Relaxed structures: Cmcm LaRh(010) on Pm-3m TbMg(100)

8 cells of LaRh(010) on 9 of TbMg(100), with [101] along [010]; the film is strained by +1.3% and −1.9% in the plane and +0.8% along its normal. The learned potential PET-MAD placed the film on the substrate, for up to three pairs of terminations. DFT then relaxed up to 6 Å on each side of the interface, with the rest of the substrate held and the rest of the film rigid, and the same atoms of each slab alone.

The interface (32 La, 36 Mg, 32 Rh and 36 Tb atoms), relaxed in r2SCAN+rVV10:
136
Lattice="11.3655 0 0 0 11.3655 0 0 0 38.4" pbc="T T F"
Tb 3.786 0.002 7.056
Tb 7.574 0.002 7.056
Tb 11.363 0.002 7.056
Tb 3.786 3.79 7.056
Tb 7.574 3.79 7.056
Tb 11.363 3.79 7.056
Tb 3.786 7.579 7.056
Tb 7.574 7.579 7.056
Tb 11.363 7.579 7.056
Mg 1.894 1.897 8.895
Mg 5.682 1.897 8.895
Mg 9.471 1.897 8.895
Mg 1.894 5.685 8.895
Mg 5.682 5.685 8.895
Mg 9.471 5.685 8.895
Mg 1.894 9.474 8.895
Mg 5.682 9.474 8.895
Mg 9.471 9.474 8.895
Tb 3.785 0.003 10.797
Tb 7.573 0.003 10.797
Tb 11.362 0.003 10.797
Tb 3.785 3.791 10.797
Tb 7.573 3.791 10.797
Tb 11.362 3.791 10.797
Tb 3.785 7.58 10.797
Tb 7.573 7.58 10.797
Tb 11.362 7.58 10.797
Mg 1.894 1.894 12.699
Mg 5.683 1.894 12.699
Mg 9.471 1.894 12.699
Mg 1.894 5.683 12.699
Mg 5.683 5.683 12.699
Mg 9.471 5.683 12.699
Mg 1.894 9.471 12.699
Mg 5.683 9.471 12.699
Mg 9.471 9.471 12.699
Tb 0 0 14.593
Tb 3.789 0 14.593
Tb 7.577 0 14.593
Tb 0 3.789 14.593
Tb 3.789 3.789 14.593
Tb 7.577 3.789 14.593
Tb 0 7.577 14.593
Tb 3.789 7.577 14.593
Tb 7.577 7.577 14.593
Mg 5.69 1.889 16.44
Mg 9.466 1.892 16.438
Mg 5.687 9.478 16.436
Mg 9.464 9.479 16.435
Mg 1.893 1.815 16.47
Mg 1.895 5.683 16.477
Mg 5.764 5.684 16.471
Mg 9.39 5.681 16.469
Mg 1.896 9.552 16.468
Tb 7.577 0.002 18.005
Tb 3.871 3.708 18.184
Tb 11.281 3.708 18.198
Tb 3.871 7.663 18.196
Tb 11.283 7.661 18.178
Tb 3.74 0 18.598
Tb 7.578 3.84 18.604
Tb 7.579 7.536 18.59
Tb 0.044 11.364 18.59
Mg 1.894 5.686 19.616
Mg 5.972 1.604 20.287
Mg 9.171 1.59 20.308
Mg 5.99 9.776 20.308
Mg 9.177 9.766 20.29
Mg 1.914 2.722 20.571
Mg 4.859 5.668 20.57
Mg 10.294 5.72 20.571
Mg 1.863 8.653 20.57
La 1.887 0.008 22.532
La 7.575 5.697 22.53
Rh 4.759 0.001 22.584
Rh 10.386 0.021 22.596
Rh 7.583 2.829 22.576
Rh 7.564 8.562 22.596
La 7.572 0.012 22.734
La 10.509 2.951 22.744
La 4.633 8.439 22.745
La 4.668 2.917 22.755
La 1.892 5.692 22.802
La 10.478 8.472 22.766
Rh 1.906 2.811 23.293
Rh 4.773 5.679 23.293
Rh 10.378 5.707 23.294
Rh 1.879 8.574 23.294
Rh 9.009 1.449 25.003
Rh 6.137 9.943 25.004
Rh 3.421 1.292 25.129
Rh 6.293 4.165 25.129
Rh 8.86 7.218 25.136
Rh 0.367 10.092 25.137
Rh 0.486 4.285 25.317
Rh 3.3 7.101 25.317
La 0.468 1.401 25.782
La 6.177 1.411 25.76
La 8.963 4.272 25.783
La 6.187 7.119 25.781
La 3.316 9.989 25.783
La 8.971 9.983 25.762
La 3.342 4.245 25.887
La 0.445 7.142 25.89
La 3.311 1.43 28.331
La 8.994 1.43 28.331
La 0.47 4.271 28.331
La 6.152 4.271 28.331
La 3.311 7.113 28.331
La 8.994 7.113 28.331
La 0.47 9.954 28.331
La 6.152 9.954 28.331
Rh 0.48 1.437 28.87
Rh 6.163 1.437 28.87
Rh 3.321 4.278 28.87
Rh 9.004 4.278 28.87
Rh 0.48 7.12 28.87
Rh 6.163 7.12 28.87
Rh 3.321 9.961 28.87
Rh 9.004 9.961 28.87
Rh 1.89 0.008 30.891
Rh 7.572 0.008 30.891
Rh 4.731 2.849 30.891
Rh 10.414 2.849 30.891
Rh 1.89 5.691 30.891
Rh 7.572 5.691 30.891
Rh 4.731 8.532 30.891
Rh 10.414 8.532 30.891
La 4.728 0.002 31.476
La 10.411 0.002 31.476
La 1.887 2.844 31.476
La 7.569 2.844 31.476
La 4.728 5.685 31.476
La 10.411 5.685 31.476
La 1.887 8.527 31.476
La 7.569 8.527 31.476

The strained slab of Cmcm LaRh(010) alone (32 La and 32 Rh atoms), relaxed in r2SCAN+rVV10:
64
Lattice="11.3655 0 0 0 11.3655 0 0 0 22.4" pbc="T T F"
La 1.89 -0.001 6.676
La 7.587 0.012 6.676
La 4.731 2.838 6.676
La 10.426 2.853 6.676
La 1.904 5.693 6.676
La 7.572 5.683 6.676
La 4.745 8.534 6.676
La 10.415 8.522 6.676
Rh 4.93 0.207 7.333
Rh 1.699 2.656 7.335
Rh 7.764 3.054 7.334
Rh 4.529 5.508 7.333
Rh 10.612 5.891 7.333
Rh 7.378 8.337 7.335
Rh 2.079 8.74 7.335
Rh 10.211 11.189 7.334
Rh 3.314 1.431 9.273
Rh 8.994 1.442 9.273
Rh 0.474 4.277 9.27
Rh 6.146 4.278 9.27
Rh 3.31 7.125 9.272
Rh 8.996 7.114 9.273
Rh 0.463 9.962 9.272
Rh 6.156 9.959 9.271
La 0.438 1.4 9.913
La 6.189 1.468 9.913
La 3.28 4.242 9.913
La 9.03 4.31 9.913
La 6.121 7.082 9.913
La 0.507 7.151 9.913
La 8.962 9.925 9.913
La 3.348 9.993 9.913
La 3.311 1.433 12.449
La 8.994 1.433 12.449
La 0.47 4.274 12.449
La 6.153 4.274 12.449
La 3.311 7.116 12.449
La 8.994 7.116 12.449
La 0.47 9.957 12.449
La 6.153 9.957 12.449
Rh 0.48 1.44 12.988
Rh 6.163 1.44 12.988
Rh 3.322 4.281 12.988
Rh 9.005 4.281 12.988
Rh 0.48 7.123 12.988
Rh 6.163 7.123 12.988
Rh 3.322 9.964 12.988
Rh 9.005 9.964 12.988
Rh 1.89 0.011 15.009
Rh 7.573 0.011 15.009
Rh 4.732 2.852 15.009
Rh 10.414 2.852 15.009
Rh 1.89 5.694 15.009
Rh 7.573 5.694 15.009
Rh 4.732 8.535 15.009
Rh 10.414 8.535 15.009
La 4.729 0.005 15.594
La 10.411 0.005 15.594
La 1.887 2.847 15.594
La 7.57 2.847 15.594
La 4.729 5.688 15.594
La 10.411 5.688 15.594
La 1.887 8.53 15.594
La 7.57 8.53 15.594
